Relaxed structures from a DFT study of the reaction H* → H(g) (desorption of a radical) at a surface As atom on otherwise clean GaAs(001)-c(4×4)β

They can include metastable forms and reference structures, such as a clean host or a free molecule. Learned potentials proposed many of the starting structures, and made any amorphous part.

A slab (As38Ga24H13), relaxed in r2SCAN+rVV10 with the first 28 atoms held:
75
Lattice="11.2954 0 0 0 11.2954 0 0 0 25" pbc="T T F"
H 0.589 0.589 6
H 6.237 0.589 6
H 2.235 2.235 6
H 7.882 2.235 6
H 5.058 5.058 6
H 10.706 5.058 6
H 0.589 6.237 6
H 6.237 6.237 6
H 2.235 7.882 6
H 7.882 7.882 6
H 5.058 10.706 6
H 10.706 10.706 6
As 1.412 1.412 6.994
As 7.06 1.412 6.994
As 4.236 4.236 6.994
As 9.883 4.236 6.994
As 1.412 7.06 6.994
As 7.06 7.06 6.994
As 4.236 9.883 6.994
As 9.883 9.883 6.994
Ga 2.824 0 8.406
Ga 8.472 0 8.406
Ga 0 2.824 8.406
Ga 5.648 2.824 8.406
Ga 2.824 5.648 8.406
Ga 8.472 5.648 8.406
Ga 0 8.472 8.406
Ga 5.648 8.472 8.406
As 9.875 1.429 9.814
As 4.228 1.478 9.818
As 1.478 4.228 9.818
As 7.089 4.206 9.818
As 4.206 7.089 9.818
As 9.879 7.109 9.819
As 1.429 9.875 9.814
As 7.109 9.879 9.819
Ga 0.036 0.036 11.232
Ga 5.694 0.06 11.174
Ga 8.55 2.876 11.249
Ga 5.619 5.619 11.193
Ga 0.06 5.694 11.174
Ga 2.876 8.55 11.249
Ga 2.925 2.925 11.303
Ga 8.585 8.585 11.275
As 7.079 7.079 12.487
As 7.119 1.444 12.647
As 1.472 1.472 12.591
As 10.037 4.23 12.587
As 1.444 7.119 12.647
As 4.23 10.036 12.587
As 4.294 4.294 12.833
As 9.965 9.965 12.778
Ga 8.522 5.634 13.792
Ga 5.634 8.522 13.792
Ga 2.842 0.114 14.089
Ga 0.114 2.842 14.089
Ga 8.631 0.233 14.169
Ga 5.638 2.661 14.173
Ga 2.661 5.639 14.173
Ga 0.233 8.631 14.169
As 9.835 7.025 15.299
As 7.025 9.835 15.299
As 7.354 4.191 15.375
As 4.191 7.354 15.376
As 4.169 1.426 15.689
As 10.185 1.414 15.661
As 1.426 4.169 15.688
As 1.414 10.185 15.661
As 6.333 6.332 16.311
As 9.102 3.325 16.837
As 10.813 5.269 16.801
As 8.119 8.119 16.77
As 3.325 9.102 16.837
As 5.269 10.812 16.801
H 6.001 6 17.756

A slab (As38Ga24H13, net moment 1 μB), relaxed in r2SCAN+rVV10 with the first 28 atoms held:
75
Lattice="11.2954 0 0 0 11.2954 0 0 0 25" pbc="T T F"
H 0.589 0.589 6
H 6.237 0.589 6
H 2.235 2.235 6
H 7.882 2.235 6
H 5.058 5.058 6
H 10.706 5.058 6
H 0.589 6.237 6
H 6.237 6.237 6
H 2.235 7.882 6
H 7.882 7.882 6
H 5.058 10.706 6
H 10.706 10.706 6
As 1.412 1.412 6.994
As 7.06 1.412 6.994
As 4.236 4.236 6.994
As 9.883 4.236 6.994
As 1.412 7.06 6.994
As 7.06 7.06 6.994
As 4.236 9.883 6.994
As 9.883 9.883 6.994
Ga 2.824 0 8.406
Ga 8.472 0 8.406
Ga 0 2.824 8.406
Ga 5.648 2.824 8.406
Ga 2.824 5.648 8.406
Ga 8.472 5.648 8.406
Ga 0 8.472 8.406
Ga 5.648 8.472 8.406
As 9.88 1.437 9.824
As 4.219 1.465 9.823
As 1.465 4.219 9.823
As 7.088 4.209 9.811
As 4.209 7.088 9.811
As 9.884 7.113 9.81
As 1.437 9.88 9.824
As 7.113 9.884 9.81
Ga 5.679 0.031 11.177
Ga 0.05 0.05 11.248
Ga 5.603 5.603 11.183
Ga 0.031 5.679 11.177
Ga 2.891 2.891 11.31
Ga 8.55 2.898 11.252
Ga 2.898 8.55 11.252
Ga 8.632 8.632 11.251
As 7.108 7.108 12.385
As 7.102 1.449 12.6
As 9.985 4.269 12.64
As 1.449 7.102 12.6
As 4.269 9.985 12.64
As 1.46 1.46 12.67
As 4.263 4.263 12.807
As 9.993 9.993 12.805
Ga 8.471 5.75 13.806
Ga 5.75 8.471 13.806
Ga 2.87 0.066 14.135
Ga 8.608 0.291 14.138
Ga 5.616 2.631 14.133
Ga 0.066 2.87 14.135
Ga 2.631 5.615 14.133
Ga 0.292 8.608 14.138
As 7.128 4.334 15.259
As 4.334 7.129 15.258
As 9.848 7.127 15.285
As 7.127 9.847 15.285
As 4.222 1.376 15.713
As 10.002 1.567 15.709
As 1.376 4.222 15.713
As 1.566 10.003 15.709
As 8.901 3.503 16.785
As 10.74 5.346 16.782
As 5.81 5.811 16.765
As 8.399 8.399 16.796
As 3.503 8.902 16.785
As 5.347 10.74 16.782
H 4.737 4.739 16.966
